Relaxed structures: Imma SiB3(100) on Fm-3m SrSe(100)

1 cell of SiB3(100) on 4 of SrSe(100), with [001] along [001]; the film is strained by +0.8% and −0.3% in the plane and −0.1% along its normal. The learned potential PET-MAD placed the film on the substrate, for up to three pairs of terminations. DFT then relaxed up to 6 Å on each side of the interface, with the rest of the substrate held and the rest of the film rigid, and the same atoms of each slab alone.

The interface (144 B, 24 Se, 48 Si and 24 Sr atoms), relaxed in r2SCAN+rVV10:
240
Lattice="4.4203 4.4203 0 -8.8405 8.8405 0 0 0 56" pbc="T T F"
Se 0.001 0.004 6.918
Se -4.419 4.424 6.918
Se 0.001 4.425 6.918
Se -4.419 8.845 6.918
Sr -2.209 2.214 7
Sr 2.212 2.214 7
Sr -6.629 6.634 7
Sr -2.209 6.634 7
Sr 0.005 0.005 10.037
Sr -4.415 4.425 10.037
Sr 0.005 4.425 10.037
Sr -4.415 8.845 10.037
Se -2.21 2.214 10.063
Se 2.211 2.214 10.063
Se -6.63 6.634 10.063
Se -2.21 6.634 10.063
Se 0 0 13.173
Sr -2.21 2.21 13.173
Sr 2.21 2.21 13.173
Se -4.42 4.42 13.173
Se 0 4.42 13.173
Sr -6.63 6.63 13.173
Sr -2.21 6.63 13.173
Se -4.42 8.841 13.173
Sr 0 0 16.299
Se -2.21 2.21 16.299
Se 2.21 2.21 16.299
Sr -4.42 4.42 16.299
Sr 0 4.42 16.299
Se -6.63 6.63 16.299
Se -2.21 6.63 16.299
Sr -4.42 8.841 16.299
Sr 2.16 2.161 19.367
Se 4.383 4.383 19.361
Se 0.014 4.458 19.374
Sr -2.203 6.638 19.404
Se -4.382 8.857 19.375
Sr -2.212 2.269 19.457
Se -4.416 4.425 19.536
Sr -6.57 6.629 19.457
Se 2.041 2.042 22.396
Sr 0.063 4.403 22.449
Sr -4.669 13.009 22.403
Sr -4.435 8.904 22.45
Se -2.193 6.648 22.581
Se -2.182 2.284 22.915
Se -6.552 6.662 22.918
Sr -0.039 8.8 23.349
Si 1.1 1.108 24.517
B -1.497 2.948 24.92
Si -2.524 6.319 24.898
B -5.891 7.357 24.922
B -0.235 4.141 25.049
B -4.701 8.621 25.052
B 0.103 2.487 25.528
B -1.881 4.547 25.527
B -4.291 6.978 25.533
B -6.357 8.957 25.527
B -1.36 1.835 26.321
B -2.616 3.153 26.322
B -5.689 6.243 26.327
B -7.01 7.496 26.321
Si 2.658 4.272 26.376
Si -4.574 11.513 26.373
B 0.726 3.807 26.479
B -0.514 5.084 26.476
Si -0.14 7.06 26.459
B -3.761 8.346 26.482
Si -1.79 8.727 26.475
B -5.04 9.583 26.482
B 0.013 2.441 27.345
B -6.407 8.871 27.345
B -1.952 4.463 27.353
B -4.383 6.906 27.358
B -1.696 2.763 27.827
B -6.085 7.162 27.83
B -0.271 4.113 27.908
B -4.737 8.585 27.911
Si 0.936 0.948 28.375
Si -2.91 5.94 28.377
Si 3.722 3.735 28.659
Si -1.268 7.582 28.687
B 0.565 4.958 29.149
B 1.898 6.357 29.117
B -2.494 10.751 29.117
B -3.896 9.422 29.151
B 2.257 4.683 29.681
B 0.227 6.646 29.681
B -2.205 9.082 29.679
B -4.173 11.109 29.682
B -1.561 1.655 30.599
Si 0.405 2.119 30.596
B -2.86 2.889 30.599
B 0.918 4.031 30.602
Si -2.343 4.798 30.603
B -0.383 5.267 30.601
B -5.95 5.989 30.599
Si -4.037 6.521 30.596
B -7.2 7.279 30.6
B -3.583 8.481 30.602
Si -6.744 9.237 30.601
B -4.835 9.775 30.601
B 2.25 4.695 31.524
B 0.226 6.648 31.527
B -2.198 9.08 31.525
B -4.166 11.103 31.529
B 0.571 4.969 32.066
B 1.907 6.376 32.065
B -3.883 9.427 32.065
B -2.477 10.755 32.064
Si 3.731 3.751 32.539
Si -1.254 7.597 32.539
Si 0.953 0.965 32.835
Si -2.897 5.963 32.834
B -1.674 2.795 33.312
B -0.269 4.125 33.309
B -6.06 7.176 33.31
B -4.724 8.584 33.308
B 0.012 2.447 33.85
B -1.956 4.474 33.846
B -4.38 6.901 33.849
B -6.405 8.859 33.846
B -1.373 1.85 34.775
B -2.625 3.144 34.775
B 0.681 3.778 34.773
Si 2.593 4.31 34.769
B -0.57 5.069 34.774
B -5.712 6.241 34.775
Si -0.114 7.027 34.774
B -7.013 7.477 34.774
B -3.771 8.286 34.773
Si -1.805 8.749 34.77
B -5.07 9.519 34.773
Si -4.554 11.428 34.776
B 0.012 2.45 35.698
B -1.956 4.473 35.703
B -4.38 6.905 35.698
B -6.404 8.858 35.701
B -1.673 2.796 36.239
B -0.267 4.125 36.237
B -6.059 7.179 36.239
B -4.723 8.586 36.238
Si 0.956 0.967 36.713
Si -2.899 5.962 36.712
Si 3.733 3.753 37.007
Si -1.257 7.596 37.008
B 0.57 4.966 37.483
B 1.906 6.374 37.481
B -3.885 9.425 37.485
B -2.479 10.755 37.482
B 2.25 4.691 38.023
B 0.225 6.648 38.019
B -2.198 9.078 38.023
B -4.166 11.104 38.019
B -1.561 1.655 38.946
Si 0.405 2.119 38.943
B -2.86 2.889 38.946
B 0.918 4.031 38.948
Si -2.343 4.798 38.95
B -0.383 5.267 38.947
B -5.95 5.989 38.946
Si -4.037 6.521 38.943
B -7.2 7.279 38.947
B -3.583 8.481 38.948
Si -6.744 9.237 38.948
B -4.835 9.775 38.948
B 2.25 4.695 39.871
B 0.226 6.648 39.874
B -2.198 9.08 39.871
B -4.166 11.103 39.876
B 0.571 4.969 40.413
B 1.907 6.376 40.411
B -3.883 9.427 40.412
B -2.477 10.755 40.411
Si 3.731 3.751 40.885
Si -1.254 7.597 40.886
Si 0.953 0.965 41.182
Si -2.897 5.963 41.18
B -1.674 2.795 41.658
B -0.269 4.125 41.655
B -6.06 7.176 41.657
B -4.724 8.584 41.654
B 0.012 2.447 42.197
B -1.956 4.474 42.193
B -4.38 6.901 42.196
B -6.405 8.859 42.192
B -1.373 1.85 43.122
B -2.625 3.144 43.121
B 0.681 3.778 43.119
Si 2.593 4.31 43.116
B -0.57 5.069 43.12
B -5.712 6.241 43.122
Si -0.114 7.027 43.121
B -7.013 7.477 43.12
B -3.771 8.286 43.119
Si -1.805 8.749 43.116
B -5.07 9.519 43.119
Si -4.554 11.428 43.123
B 0.006 2.45 44.036
B -1.95 4.473 44.038
B -4.379 6.905 44.035
B -6.405 8.857 44.035
B -1.679 2.796 44.584
B -0.263 4.124 44.582
B -6.057 7.174 44.584
B -4.726 8.587 44.583
Si 0.95 0.96 45.016
Si -2.889 5.964 45.018
Si 3.733 3.747 45.3
Si -1.255 7.599 45.302
B 0.589 4.955 45.84
B 1.889 6.383 45.839
B -3.898 9.441 45.841
B -2.468 10.742 45.839
B 2.273 4.694 46.35
B 0.204 6.645 46.351
B -2.208 9.059 46.352
B -4.16 11.125 46.351
B -1.54 1.704 47.28
Si 0.421 2.044 47.272
B -2.903 2.968 47.301
B 0.962 3.948 47.297
Si -2.361 4.872 47.279
B -0.402 5.213 47.282
B -5.882 5.949 47.301
Si -3.974 6.488 47.275
B -7.15 7.312 47.282
B -3.637 8.448 47.281
Si -6.808 9.269 47.274
B -4.904 9.812 47.301
B 2.349 4.694 48.181
B 0.135 6.638 48.185
B -2.21 8.986 48.182
B -4.155 11.195 48.184
B 0.723 5.06 48.573
B 1.762 6.273 48.572
B -3.785 9.569 48.573
B -2.576 10.612 48.573
Si 4.035 4.043 49.109
Si -1.562 7.292 49.09

The strained slab of Imma SiB3(100) alone (144 B and 48 Si atoms), relaxed in r2SCAN+rVV10:
192
Lattice="4.4203 4.4203 0 -8.8405 8.8405 0 0 0 38.4" pbc="T T F"
Si 0.771 0.785 6.782
Si -2.718 6.138 6.784
B -1.571 2.933 7.441
B -0.375 3.991 7.441
B -5.923 7.284 7.441
B -4.865 8.48 7.441
B 0.031 2.378 7.854
B -1.978 4.545 7.854
B -4.311 6.877 7.854
B -6.477 8.886 7.853
B -1.407 1.814 8.744
B -2.669 3.157 8.748
B 0.722 3.766 8.749
Si 2.649 4.256 8.745
B -0.54 5.109 8.745
B -5.699 6.186 8.748
Si -0.177 7.087 8.744
B -7.042 7.449 8.745
B -3.747 8.314 8.745
Si -1.77 8.678 8.744
B -5.089 9.577 8.749
Si -4.599 11.505 8.746
B 0.014 2.437 9.702
B -1.961 4.486 9.702
B -4.37 6.893 9.703
B -6.419 8.87 9.702
B -1.675 2.801 10.204
B -0.273 4.121 10.205
B -6.055 7.181 10.205
B -4.734 8.582 10.205
Si 0.939 0.954 10.726
Si -2.887 5.969 10.727
Si 3.721 3.736 11.013
Si -1.249 7.607 11.012
B 0.569 4.971 11.471
B 1.903 6.372 11.47
B -3.887 9.426 11.472
B -2.483 10.757 11.471
B 2.253 4.689 12.019
B 0.218 6.654 12.02
B -2.2 9.076 12.018
B -4.17 11.108 12.02
B -1.563 1.656 12.938
Si 0.403 2.12 12.935
B -2.862 2.89 12.938
B 0.916 4.032 12.94
Si -2.346 4.799 12.942
B -0.385 5.268 12.939
B -5.952 5.989 12.938
Si -4.04 6.521 12.935
B -7.202 7.28 12.939
B -3.585 8.482 12.94
Si -6.746 9.238 12.94
B -4.838 9.775 12.94
B 2.248 4.696 13.863
B 0.224 6.649 13.866
B -2.2 9.081 13.864
B -4.168 11.104 13.868
B 0.569 4.97 14.405
B 1.905 6.377 14.403
B -3.885 9.427 14.404
B -2.48 10.756 14.403
Si 3.729 3.752 14.877
Si -1.256 7.598 14.878
Si 0.95 0.966 15.174
Si -2.9 5.964 15.172
B -0.271 4.125 15.647
B -6.062 7.177 15.649
B -4.726 8.585 15.646
B -1.677 2.796 15.65
B 0.01 2.448 16.189
B -1.958 4.475 16.185
B -4.383 6.902 16.188
B -6.408 8.86 16.184
B -1.375 1.851 17.114
B -2.628 3.145 17.113
B 0.678 3.779 17.111
Si 2.591 4.311 17.108
B -0.572 5.069 17.112
B -5.714 6.242 17.114
Si -0.116 7.028 17.113
B -7.016 7.478 17.113
B -3.773 8.286 17.111
Si -1.807 8.75 17.108
B -5.073 9.52 17.111
Si -4.556 11.429 17.115
B 0.01 2.451 18.037
B -1.958 4.474 18.041
B -4.383 6.906 18.037
B -6.407 8.859 18.039
B -1.675 2.797 18.577
B -0.27 4.126 18.576
B -6.061 7.18 18.578
B -4.726 8.587 18.576
Si 0.954 0.967 19.051
Si -2.901 5.963 19.051
Si 3.731 3.754 19.346
Si -1.26 7.597 19.347
B 0.568 4.967 19.822
B 1.904 6.375 19.82
B -3.887 9.426 19.824
B -2.482 10.756 19.82
B 2.248 4.692 20.361
B 0.223 6.649 20.358
B -2.2 9.078 20.362
B -4.169 11.105 20.358
B -1.563 1.656 21.285
Si 0.403 2.12 21.282
B -2.862 2.89 21.285
B 0.916 4.032 21.287
Si -2.346 4.799 21.288
B -0.385 5.268 21.286
B -5.952 5.989 21.284
Si -4.04 6.521 21.281
B -7.202 7.28 21.286
B -3.585 8.482 21.287
Si -6.746 9.238 21.286
B -4.838 9.775 21.287
B 2.248 4.696 22.21
B 0.224 6.649 22.213
B -2.2 9.081 22.21
B -4.168 11.104 22.215
B 1.905 6.377 22.75
B -2.48 10.756 22.749
B 0.569 4.97 22.751
B -3.885 9.427 22.751
Si 3.729 3.752 23.224
Si -1.256 7.598 23.225
Si 0.95 0.966 23.52
Si -2.9 5.964 23.519
B -1.677 2.796 23.997
B -0.271 4.125 23.994
B -6.062 7.177 23.995
B -4.726 8.585 23.993
B 0.01 2.448 24.535
B -1.958 4.475 24.531
B -4.383 6.902 24.535
B -6.408 8.86 24.531
B -1.375 1.851 25.46
B -2.628 3.145 25.46
B 0.678 3.779 25.458
Si 2.591 4.311 25.455
B -0.572 5.069 25.459
B -5.714 6.242 25.46
Si -0.116 7.028 25.46
B -7.016 7.478 25.459
B -3.773 8.286 25.458
Si -1.807 8.75 25.455
B -5.073 9.52 25.458
Si -4.556 11.429 25.462
B 0.004 2.451 26.374
B -1.952 4.474 26.376
B -4.381 6.906 26.374
B -6.407 8.858 26.374
B -1.682 2.797 26.922
B -0.265 4.125 26.921
B -6.059 7.175 26.923
B -4.729 8.588 26.921
Si 0.947 0.961 27.354
Si -2.892 5.965 27.357
Si 3.731 3.748 27.639
Si -1.257 7.6 27.64
B 0.586 4.955 28.179
B 1.886 6.384 28.177
B -3.9 9.441 28.18
B -2.471 10.742 28.178
B 2.271 4.695 28.689
B 0.202 6.646 28.69
B -2.21 9.06 28.69
B -4.163 11.126 28.689
B -1.542 1.704 29.619
Si 0.419 2.045 29.61
B -2.906 2.969 29.64
B 0.96 3.949 29.636
Si -2.363 4.873 29.617
B -0.404 5.214 29.621
B -5.885 5.95 29.639
Si -3.976 6.489 29.613
B -7.152 7.313 29.621
B -3.639 8.449 29.619
Si -6.81 9.27 29.613
B -4.906 9.813 29.64
B 2.346 4.695 30.52
B 0.132 6.639 30.523
B -2.212 8.986 30.521
B -4.157 11.196 30.523
B 0.72 5.061 30.912
B 1.759 6.274 30.911
B -3.787 9.57 30.911
B -2.578 10.613 30.912
Si 4.032 4.044 31.448
Si -1.564 7.293 31.428

The interface (144 B, 24 Se, 48 Si and 24 Sr atoms), relaxed in r2SCAN+rVV10:
240
Lattice="4.4203 4.4203 0 -8.8405 8.8405 0 0 0 56" pbc="T T F"
Se 0.001 0.004 6.61
Se -4.419 4.424 6.61
Se 0.001 4.425 6.61
Se -4.419 8.845 6.61
Sr -2.209 2.214 6.691
Sr 2.212 2.214 6.691
Sr -6.629 6.634 6.691
Sr -2.209 6.634 6.691
Sr 0.005 0.005 9.729
Sr -4.415 4.425 9.729
Sr 0.005 4.425 9.729
Sr -4.415 8.845 9.729
Se -2.21 2.214 9.754
Se 2.211 2.214 9.754
Se -6.63 6.634 9.754
Se -2.21 6.634 9.754
Se 0 0 12.865
Sr -2.21 2.21 12.865
Sr 2.21 2.21 12.865
Se -4.42 4.42 12.865
Se 0 4.42 12.865
Sr -6.63 6.63 12.865
Sr -2.21 6.63 12.865
Se -4.42 8.841 12.865
Sr 0 0 15.991
Se -2.21 2.21 15.991
Se 2.21 2.21 15.991
Sr -4.42 4.42 15.991
Sr 0 4.42 15.991
Se -6.63 6.63 15.991
Se -2.21 6.63 15.991
Sr -4.42 8.841 15.991
Sr -2.157 2.264 19.015
Se 0.066 4.487 19.007
Sr -2.296 6.664 19.119
Se -4.454 8.807 19.116
Sr -6.597 10.966 19.119
Se 4.378 4.412 19.159
Se -0.008 8.799 19.16
Sr -2.241 11.02 19.195
Se -1.94 2.479 21.995
Sr 0.102 4.521 21.978
Se -2.318 10.943 22.204
Sr -0.105 8.864 22.312
Sr -4.395 13.155 22.312
Se -2.276 6.618 22.805
Se -6.643 10.987 22.806
Sr -4.55 8.711 23.191
Si 1.127 5.554 24.422
Si -1.674 2.749 24.482
B -2.859 6.038 24.824
B -7.226 10.405 24.825
B -4.127 4.909 25.017
B -8.356 9.137 25.016
B -0.033 1.934 25.355
B -2.49 4.39 25.355
B -4.432 6.421 25.485
B -6.844 8.832 25.486
B 1.36 2.635 26.251
Si 1.872 4.526 26.297
B -1.789 5.783 26.25
Si 0.102 6.295 26.3
B -3.042 7.116 26.259
Si -2.616 9.067 26.341
B -6.148 10.222 26.259
Si -4.197 10.648 26.341
B 3.819 4.946 26.351
B -5.127 5.134 26.399
B -8.131 8.138 26.4
B 0.522 8.243 26.351
B 0.016 1.965 27.197
B -2.459 4.441 27.197
B -4.422 6.485 27.278
B -6.779 8.842 27.279
B 1.689 1.701 27.737
B -2.722 6.113 27.737
B -4.124 4.793 27.805
B -8.472 9.141 27.806
Si -1.514 2.91 28.191
Si -5.305 7.959 28.321
Si 1.261 5.686 28.525
Si -3.678 9.585 28.596
B 2.527 2.565 29.02
B -1.86 6.953 29.019
B -0.526 8.349 29.045
B -4.914 12.737 29.046
B 2.231 4.25 29.577
B -0.173 6.658 29.577
B -2.212 8.628 29.585
B -4.634 11.054 29.584
Si -0.342 2.37 30.501
B 1.567 2.908 30.502
Si -2.033 4.093 30.497
B 3.623 4.832 30.5
B -1.52 6.005 30.502
Si -4.782 6.772 30.503
B -2.821 7.24 30.501
B 0.422 8.049 30.499
Si -6.476 8.494 30.496
B -0.878 9.283 30.5
B -6.021 10.455 30.502
B -3.968 12.383 30.499
B 2.237 4.236 31.43
B -0.188 6.669 31.425
B -2.212 8.622 31.428
B -4.636 11.054 31.425
B 2.52 2.56 31.965
B -1.867 6.943 31.966
B -0.531 8.35 31.965
B -4.916 12.729 31.964
Si 1.293 5.725 32.439
Si -3.692 9.571 32.44
Si -1.485 2.939 32.735
Si -5.335 7.937 32.734
B 1.678 1.717 33.208
B -4.113 4.769 33.212
B -2.707 6.098 33.209
B -8.498 9.15 33.21
B -0.003 1.992 33.746
B -4.394 6.447 33.746
B -6.818 8.875 33.75
B -2.426 4.421 33.75
B -0.611 0.61 34.674
B 1.332 2.653 34.673
B -3.811 3.824 34.675
Si 1.849 4.562 34.677
B -5.064 5.118 34.675
B -1.758 5.752 34.673
Si 0.155 6.284 34.669
B -3.008 7.042 34.674
B -8.15 8.215 34.675
Si -2.552 9.001 34.675
B -6.209 10.259 34.673
Si -4.243 10.723 34.67
B -0.002 1.991 35.601
B -2.426 4.424 35.598
B -4.394 6.446 35.603
B -6.819 8.879 35.598
B 1.679 1.719 36.138
B -4.111 4.77 36.139
B -2.705 6.099 36.138
B -8.497 9.153 36.14
Si -1.482 2.94 36.613
Si -5.337 7.936 36.612
Si 1.295 5.727 36.907
Si -3.696 9.57 36.908
B 2.518 2.559 37.385
B -1.868 6.94 37.384
B -0.532 8.348 37.381
B -4.917 12.729 37.382
B 2.236 4.237 37.919
B -0.188 6.665 37.923
B -2.213 8.622 37.919
B -4.636 11.051 37.923
Si -0.342 2.37 38.848
B 1.567 2.908 38.848
Si -2.033 4.093 38.843
B 3.623 4.832 38.847
B -1.52 6.005 38.848
Si -4.782 6.772 38.85
B -2.821 7.24 38.847
B 0.422 8.049 38.846
Si -6.476 8.494 38.843
B -0.878 9.283 38.846
B -6.021 10.455 38.848
B -3.968 12.383 38.846
B 2.237 4.236 39.776
B -0.188 6.669 39.771
B -2.212 8.622 39.774
B -4.636 11.054 39.772
B 2.52 2.56 40.312
B -1.867 6.943 40.313
B -0.531 8.35 40.311
B -4.916 12.729 40.311
Si 1.293 5.725 40.785
Si -3.692 9.571 40.786
Si -1.485 2.939 41.082
Si -5.335 7.937 41.08
B 1.678 1.717 41.555
B -4.113 4.769 41.558
B -2.707 6.098 41.555
B -8.498 9.15 41.557
B -0.003 1.992 42.092
B -2.426 4.421 42.097
B -4.394 6.447 42.093
B -6.818 8.875 42.096
B -0.611 0.61 43.021
B 1.332 2.653 43.02
B -3.811 3.824 43.022
Si 1.849 4.562 43.023
B -5.064 5.118 43.022
B -1.758 5.752 43.019
Si 0.155 6.284 43.016
B -3.008 7.042 43.02
B -8.15 8.215 43.022
Si -2.552 9.001 43.021
B -6.209 10.259 43.019
Si -4.243 10.723 43.017
B -0.002 1.993 43.923
B -2.43 4.424 43.923
B -6.808 8.87 43.947
B -4.397 6.457 43.951
B 1.677 1.715 44.474
B -4.111 4.774 44.486
B -2.706 6.099 44.474
B -8.491 9.155 44.486
Si -1.465 2.957 44.899
Si -5.339 7.926 45.009
Si 1.313 5.74 45.162
Si -3.692 9.575 45.263
B 2.502 2.578 45.714
B -1.844 6.928 45.716
B -0.519 8.339 45.74
B -4.925 12.745 45.739
B 2.205 4.274 46.209
B -0.147 6.628 46.216
B -2.204 8.605 46.291
B -4.662 11.061 46.292
B 1.464 2.932 47.134
Si -1.987 3.993 47.15
B -1.491 5.886 47.136
Si -0.426 2.433 47.152
B 3.591 4.917 47.186
B -2.825 7.162 47.164
B 0.493 8.018 47.187
B -0.856 9.287 47.229
B -6.105 10.439 47.165
B -3.981 12.41 47.228
Si -4.755 6.763 47.376
Si -6.498 8.505 47.362
B 2.198 4.259 47.978
B -0.17 6.627 47.98
B -2.247 8.581 48.131
B -4.685 11.021 48.13
B 2.543 2.721 48.438
B -1.706 6.966 48.443
B 3.71 3.816 48.495
B -0.611 8.136 48.495
Si -3.962 9.307 48.876
Si -5.54 7.73 49.408

The strained slab of Imma SiB3(100) alone (144 B and 48 Si atoms), relaxed in r2SCAN+rVV10:
192
Lattice="4.4203 4.4203 0 -8.8405 8.8405 0 0 0 38.4" pbc="T T F"
Si 1.092 5.514 6.502
Si -1.742 2.681 7.092
B -2.907 6.007 7.425
B -7.256 10.356 7.425
B -4.067 4.918 7.464
B -8.345 9.196 7.464
B -0.032 1.965 7.831
B -2.457 4.391 7.832
B -4.368 6.408 7.966
B -6.856 8.895 7.967
Si 1.869 4.562 8.518
Si 0.141 6.292 8.52
B 1.36 2.669 8.718
B -1.753 5.783 8.718
B 3.798 4.962 8.766
B -3.015 7.116 8.754
B 0.539 8.221 8.767
Si -2.63 9.068 8.779
B -0.722 9.549 8.802
B -6.147 10.248 8.754
Si -4.196 10.632 8.778
B -3.715 12.54 8.802
B 0.012 1.978 9.665
B -2.444 4.434 9.666
B -4.423 6.481 9.742
B -6.781 8.839 9.743
B 1.68 1.713 10.206
B -4.11 4.785 10.227
B -2.709 6.103 10.206
B -8.479 9.153 10.227
Si -1.517 2.906 10.66
Si -5.3 7.962 10.779
Si 1.258 5.682 10.921
Si -3.666 9.597 11.038
B 2.523 2.564 11.47
B -1.86 6.948 11.47
B -0.53 8.345 11.478
B -4.918 12.732 11.478
B 2.229 4.253 12
B -0.169 6.656 12
B -2.211 8.63 12.028
B -4.631 11.054 12.027
Si -0.338 2.372 12.941
B 1.57 2.91 12.941
Si -2.029 4.095 12.936
B 3.626 4.835 12.94
B -1.516 6.007 12.941
Si -4.778 6.774 12.943
B -2.817 7.243 12.94
B 0.425 8.051 12.939
Si -6.472 8.496 12.935
B -0.875 9.285 12.939
B -6.018 10.457 12.941
B -3.964 12.385 12.939
B 2.24 4.239 13.869
B -0.185 6.671 13.864
B -2.209 8.624 13.867
B -4.633 11.056 13.864
B 2.523 2.562 14.405
B -1.863 6.945 14.406
B -0.528 8.352 14.404
B -4.912 12.732 14.404
Si 1.297 5.728 14.878
Si -3.689 9.573 14.879
Si -1.482 2.941 15.175
Si -5.332 7.939 15.173
B 1.682 1.72 15.647
B -2.704 6.101 15.648
B -8.495 9.152 15.65
B -4.109 4.771 15.651
B 0 1.994 16.185
B -2.423 4.423 16.189
B -4.391 6.45 16.185
B -6.815 8.877 16.189
B -0.607 0.612 17.113
B 1.336 2.655 17.112
B -3.808 3.826 17.114
Si 1.852 4.564 17.116
B -5.06 5.12 17.114
B -1.754 5.755 17.112
Si 0.158 6.286 17.109
B -3.005 7.045 17.113
B -8.147 8.217 17.114
Si -2.548 9.003 17.114
B -6.205 10.261 17.112
Si -4.239 10.726 17.109
B 0.001 1.994 18.04
B -2.423 4.426 18.038
B -4.39 6.449 18.042
B -6.815 8.881 18.037
B 1.683 1.721 18.577
B -4.107 4.772 18.578
B -2.702 6.101 18.577
B -8.494 9.155 18.579
Si -1.479 2.943 19.052
Si -5.334 7.938 19.052
Si 1.298 5.729 19.346
Si -3.692 9.572 19.348
B 2.521 2.561 19.825
B -1.864 6.942 19.823
B -0.529 8.35 19.821
B -4.914 12.731 19.821
B 2.24 4.24 20.359
B -0.185 6.667 20.362
B -2.21 8.624 20.358
B -4.633 11.054 20.363
Si -0.338 2.372 21.287
B 1.57 2.91 21.288
Si -2.029 4.095 21.283
B 3.626 4.835 21.287
B -1.516 6.007 21.288
Si -4.778 6.774 21.289
B -2.817 7.243 21.287
B 0.425 8.051 21.285
Si -6.472 8.496 21.282
B -0.875 9.285 21.286
B -6.018 10.457 21.288
B -3.964 12.385 21.285
B 2.24 4.239 22.216
B -0.185 6.671 22.211
B -2.209 8.624 22.213
B -4.633 11.056 22.211
B 2.523 2.562 22.752
B -1.863 6.945 22.752
B -0.528 8.352 22.751
B -4.912 12.732 22.75
Si 1.297 5.728 23.225
Si -3.689 9.573 23.226
Si -1.482 2.941 23.521
Si -5.332 7.939 23.52
B 1.682 1.72 23.994
B -4.109 4.771 23.998
B -2.704 6.101 23.995
B -8.495 9.152 23.996
B 0 1.994 24.532
B -2.423 4.423 24.536
B -4.391 6.45 24.532
B -6.815 8.877 24.535
B -0.607 0.612 25.46
B 1.336 2.655 25.459
B -3.808 3.826 25.461
Si 1.852 4.564 25.462
B -5.06 5.12 25.461
B -1.754 5.755 25.459
Si 0.158 6.286 25.456
B -3.005 7.045 25.46
B -8.147 8.217 25.461
Si -2.548 9.003 25.46
B -6.205 10.261 25.459
Si -4.239 10.726 25.456
B 0.001 1.995 26.363
B -2.426 4.426 26.363
B -4.393 6.459 26.39
B -6.804 8.872 26.387
B 1.68 1.717 26.913
B -4.107 4.776 26.925
B -2.703 6.102 26.914
B -8.488 9.157 26.925
Si -1.462 2.959 27.338
Si -5.336 7.929 27.448
Si 1.316 5.742 27.601
Si -3.688 9.577 27.703
B 2.505 2.58 28.153
B -1.841 6.93 28.155
B -0.516 8.341 28.18
B -4.921 12.747 28.178
B 2.208 4.276 28.648
B -0.143 6.63 28.655
B -2.201 8.608 28.731
B -4.658 11.063 28.731
Si -0.423 2.435 29.591
B 1.467 2.934 29.573
Si -1.984 3.995 29.589
B 3.594 4.919 29.625
B -1.488 5.889 29.575
B -2.821 7.165 29.604
B 0.496 8.02 29.627
B -6.102 10.442 29.604
B -0.853 9.289 29.669
B -3.977 12.412 29.667
Si -4.752 6.766 29.816
Si -6.494 8.508 29.801
B 2.202 4.261 30.417
B -0.166 6.629 30.419
B -2.244 8.584 30.57
B -4.681 11.024 30.569
B 2.546 2.723 30.878
B 3.713 3.818 30.934
B -1.702 6.969 30.882
B -0.608 8.138 30.934
Si -3.958 9.309 31.315
Si -5.537 7.732 31.847
